Relaxed structures: Pnma Co2Si(001) on Fm-3m HfO2(111)

4 cells of Co2Si(001) on 6 of HfO2(111), with [010] along [10-1]; the film is strained by −2.6% and −3.5% in the plane and +2.7% along its normal. The learned potential PET-MAD placed the film on the substrate, for up to three pairs of terminations. DFT then relaxed up to 6 Å on each side of the interface, with the rest of the substrate held and the rest of the film rigid, and the same atoms of each slab alone.

The interface (64 Co, 42 Hf, 84 O and 32 Si atoms), relaxed in r2SCAN+rVV10:
222
Lattice="3.5624 0 0 0 18.5106 0 0 0 48" pbc="T T F"
O 0.002 2.056 7.008
O 1.783 5.141 7.008
O 0.002 8.227 7.008
O 1.783 11.312 7.008
O 0.002 14.397 7.008
O 1.783 17.482 7.008
Hf 1.778 3.079 7.807
Hf 3.559 6.164 7.807
Hf 1.778 9.249 7.807
Hf 3.559 12.334 7.807
Hf 1.778 15.42 7.807
Hf 3.559 18.505 7.807
O 1.782 1.027 8.539
O 0.001 4.112 8.539
O 1.782 7.197 8.539
O 0.001 10.282 8.539
O 1.782 13.367 8.539
O 0.001 16.452 8.539
O 0 -0.002 9.941
O 1.781 3.083 9.941
O 0 6.168 9.941
O 1.781 9.254 9.941
O 0 12.339 9.941
O 1.781 15.424 9.941
Hf 1.775 1.026 10.683
Hf 3.556 4.111 10.683
Hf 1.775 7.197 10.683
Hf 3.556 10.282 10.683
Hf 1.775 13.367 10.683
Hf 3.556 16.452 10.683
O 3.562 2.055 11.411
O 1.781 5.14 11.411
O 3.562 8.225 11.411
O 1.781 11.31 11.411
O 3.562 14.395 11.411
O 1.781 17.481 11.411
O 1.781 1.028 12.878
O 0 4.114 12.878
O 1.781 7.199 12.878
O 0 10.284 12.878
O 1.781 13.369 12.878
O 0 16.454 12.878
Hf 0 2.057 13.605
Hf 1.781 5.142 13.605
Hf 0 8.227 13.605
Hf 1.781 11.312 13.605
Hf 0 14.397 13.605
Hf 1.781 17.482 13.605
O 0 0 14.332
O 1.781 3.085 14.332
O 0 6.17 14.332
O 1.781 9.255 14.332
O 0 12.34 14.332
O 1.781 15.425 14.332
O 0 2.057 15.787
O 1.781 5.142 15.787
O 0 8.227 15.787
O 1.781 11.312 15.787
O 0 14.397 15.787
O 1.781 17.482 15.787
Hf 0 0 16.514
Hf 1.781 3.085 16.514
Hf 0 6.17 16.514
Hf 1.781 9.255 16.514
Hf 0 12.34 16.514
Hf 1.781 15.425 16.514
O 1.781 1.028 17.241
O 0 4.114 17.241
O 1.781 7.199 17.241
O 0 10.284 17.241
O 1.781 13.369 17.241
O 0 16.454 17.241
O 0 0 18.695
O 1.781 3.085 18.695
O 0 6.17 18.695
O 1.781 9.255 18.695
O 0 12.34 18.695
O 1.781 15.425 18.695
Hf 1.781 1.028 19.422
Hf 0 4.114 19.422
Hf 1.781 7.199 19.422
Hf 0 10.284 19.422
Hf 1.781 13.369 19.422
Hf 0 16.454 19.422
O 0 2.057 20.15
O 1.781 5.142 20.15
O 0 8.227 20.15
O 1.781 11.312 20.15
O 0 14.397 20.15
O 1.781 17.482 20.15
O 3.551 4.043 21.568
O 0.002 10.224 21.58
O 1.777 13.472 21.631
O 0.003 16.406 21.574
O 1.777 1.104 21.678
O 1.792 7.244 21.686
Hf 0.009 8.288 22.328
Hf 1.786 17.458 22.317
Hf 3.555 2.085 22.364
Hf 1.798 5.139 22.355
Hf 1.771 11.374 22.375
Hf 3.56 14.381 22.355
O 3.549 12.318 22.934
O 0.009 18.414 23.016
O 0.025 5.99 23.093
O 1.789 9.378 23.132
O 1.74 3.211 23.2
O 1.786 15.508 23.163
O 0.028 8.069 24.401
O 3.465 1.916 24.479
O 0.009 14.344 24.521
O 1.779 17.599 24.539
O 1.751 11.571 24.552
O 1.841 5.29 24.714
Hf 1.747 9.321 25.212
Hf 0.011 18.46 25.16
Hf 1.898 3.124 25.343
Hf 0.056 6.221 25.273
Hf 1.79 15.395 25.273
Hf 3.53 12.339 25.441
O 3.511 10.227 25.68
O 0.077 3.983 26.002
O 0.023 16.485 25.995
O 1.838 7.456 26.122
O 1.628 1.068 26.172
O 1.813 13.516 26.151
Co 1.088 17.068 27.708
Co 1.139 8.037 27.831
Co 1.17 12.689 27.847
Si 1.201 1.085 27.907
Co 1.067 3.567 27.851
Si 1.205 10.33 28.151
Si 1.137 5.707 28.303
Si 1.151 14.882 28.337
Co 2.894 2.228 28.876
Co 2.932 6.849 29.031
Co 3.012 11.479 28.967
Co 2.884 18.437 29.022
Co 2.911 16.088 29.051
Co 2.994 9.179 29.25
Co 2.874 4.549 29.354
Co 2.948 13.797 29.363
Si 1.132 17.352 30.077
Si 1.113 3.406 30.152
Si 1.175 8.086 30.172
Si 1.175 12.681 30.177
Co 1.124 1.143 30.413
Co 1.179 10.435 30.498
Co 1.117 5.838 30.565
Co 1.156 15.106 30.578
Co 2.903 2.765 31.364
Co 2.936 7.416 31.42
Co 2.948 12.034 31.395
Co 2.922 16.675 31.401
Si 2.914 0.542 31.655
Si 2.906 5.167 31.718
Si 2.946 9.8 31.695
Si 2.936 14.43 31.727
Co 1.129 4.073 32.52
Co 1.156 8.711 32.533
Co 1.157 13.335 32.535
Co 1.139 17.969 32.501
Co 1.143 1.762 32.898
Co 1.148 11.023 32.93
Co 1.143 6.395 32.951
Co 1.147 15.66 32.951
Si 2.927 2.871 33.751
Si 2.927 7.499 33.751
Si 2.927 12.127 33.751
Si 2.927 16.754 33.751
Co 2.926 0.476 34.064
Co 2.926 5.104 34.064
Co 2.926 9.731 34.064
Co 2.926 14.359 34.064
Co 1.145 3.493 34.977
Co 1.145 8.121 34.977
Co 1.145 12.749 34.977
Co 1.145 17.376 34.977
Si 1.145 1.097 35.288
Si 1.145 5.725 35.288
Si 1.145 10.352 35.288
Si 1.145 14.98 35.288
Co 2.926 2.186 36.09
Co 2.926 6.814 36.09
Co 2.926 11.441 36.09
Co 2.926 16.069 36.09
Co 2.925 4.498 36.485
Co 2.925 9.126 36.485
Co 2.925 13.754 36.485
Co 2.925 18.381 36.485
Si 1.145 3.43 37.318
Si 1.145 8.057 37.318
Si 1.145 12.685 37.318
Si 1.145 17.313 37.318
Co 1.145 1.194 37.629
Co 1.145 5.822 37.629
Co 1.145 10.449 37.629
Co 1.145 15.077 37.629
Co 2.925 2.784 38.492
Co 2.925 7.412 38.492
Co 2.925 12.04 38.492
Co 2.925 16.667 38.492
Si 2.926 0.515 38.783
Si 2.926 5.142 38.783
Si 2.926 9.77 38.783
Si 2.926 14.398 38.783
Co 1.144 4.069 39.701
Co 1.144 8.696 39.701
Co 1.144 13.324 39.701
Co 1.144 17.952 39.701
Co 1.145 1.774 40.028
Co 1.145 6.401 40.028
Co 1.145 11.029 40.028
Co 1.145 15.657 40.028
Si 2.925 2.963 40.857
Si 2.925 7.591 40.857
Si 2.925 12.218 40.857
Si 2.925 16.846 40.857
Co 2.927 0.597 41.021
Co 2.927 5.225 41.021
Co 2.927 9.852 41.021
Co 2.927 14.48 41.021

The strained slab of Pnma Co2Si(001) alone (64 Co and 32 Si atoms), relaxed in r2SCAN+rVV10:
96
Lattice="3.5624 0 0 0 18.5106 0 0 0 26.88" pbc="T T F"
Co 1.115 3.39 6.881
Co 1.115 8.018 6.881
Co 1.115 12.646 6.881
Co 1.115 17.273 6.881
Si 1.115 1.027 7.044
Si 1.115 5.655 7.044
Si 1.115 10.282 7.044
Si 1.115 14.91 7.044
Co 2.897 2.177 7.902
Co 2.897 6.804 7.902
Co 2.897 11.432 7.902
Co 2.897 16.06 7.902
Co 2.897 4.524 8.187
Co 2.897 9.151 8.187
Co 2.897 13.779 8.187
Co 2.897 18.407 8.187
Si 1.115 3.423 9.123
Si 1.115 8.05 9.123
Si 1.115 12.678 9.123
Si 1.115 17.305 9.123
Co 1.115 1.158 9.426
Co 1.115 5.786 9.426
Co 1.115 10.413 9.426
Co 1.115 15.041 9.426
Co 2.897 2.735 10.32
Co 2.897 7.362 10.32
Co 2.897 11.99 10.32
Co 2.897 16.617 10.32
Si 2.897 0.501 10.611
Si 2.897 5.129 10.611
Si 2.897 9.757 10.611
Si 2.897 14.384 10.611
Co 1.116 4.047 11.45
Co 1.116 8.675 11.45
Co 1.116 13.303 11.45
Co 1.116 17.93 11.45
Co 1.116 1.73 11.853
Co 1.116 6.358 11.853
Co 1.116 10.986 11.853
Co 1.116 15.613 11.853
Si 2.897 2.835 12.671
Si 2.897 7.463 12.671
Si 2.897 12.09 12.671
Si 2.897 16.718 12.671
Co 2.897 0.44 12.984
Co 2.897 5.067 12.984
Co 2.897 9.695 12.984
Co 2.897 14.323 12.984
Co 1.115 3.457 13.898
Co 1.115 8.085 13.898
Co 1.115 12.713 13.898
Co 1.115 17.34 13.898
Si 1.115 1.061 14.208
Si 1.115 5.688 14.208
Si 1.115 10.316 14.208
Si 1.115 14.944 14.208
Co 2.896 2.15 15.01
Co 2.896 6.777 15.01
Co 2.896 11.405 15.01
Co 2.896 16.033 15.01
Co 2.895 4.462 15.405
Co 2.895 9.09 15.405
Co 2.895 13.717 15.405
Co 2.895 18.345 15.405
Si 1.115 3.394 16.238
Si 1.115 8.021 16.238
Si 1.115 12.649 16.238
Si 1.115 17.277 16.238
Co 1.115 1.158 16.549
Co 1.115 5.786 16.549
Co 1.115 10.413 16.549
Co 1.115 15.041 16.549
Co 2.895 2.748 17.412
Co 2.895 7.376 17.412
Co 2.895 12.004 17.412
Co 2.895 16.631 17.412
Si 2.896 0.479 17.704
Si 2.896 5.106 17.704
Si 2.896 9.734 17.704
Si 2.896 14.362 17.704
Co 1.114 4.032 18.622
Co 1.114 8.66 18.622
Co 1.114 13.288 18.622
Co 1.114 17.915 18.622
Co 1.115 1.737 18.949
Co 1.115 6.365 18.949
Co 1.115 10.993 18.949
Co 1.115 15.62 18.949
Si 2.895 2.927 19.778
Si 2.895 7.554 19.778
Si 2.895 12.182 19.778
Si 2.895 16.81 19.778
Co 2.897 0.561 19.941
Co 2.897 5.189 19.941
Co 2.897 9.816 19.941
Co 2.897 14.444 19.941
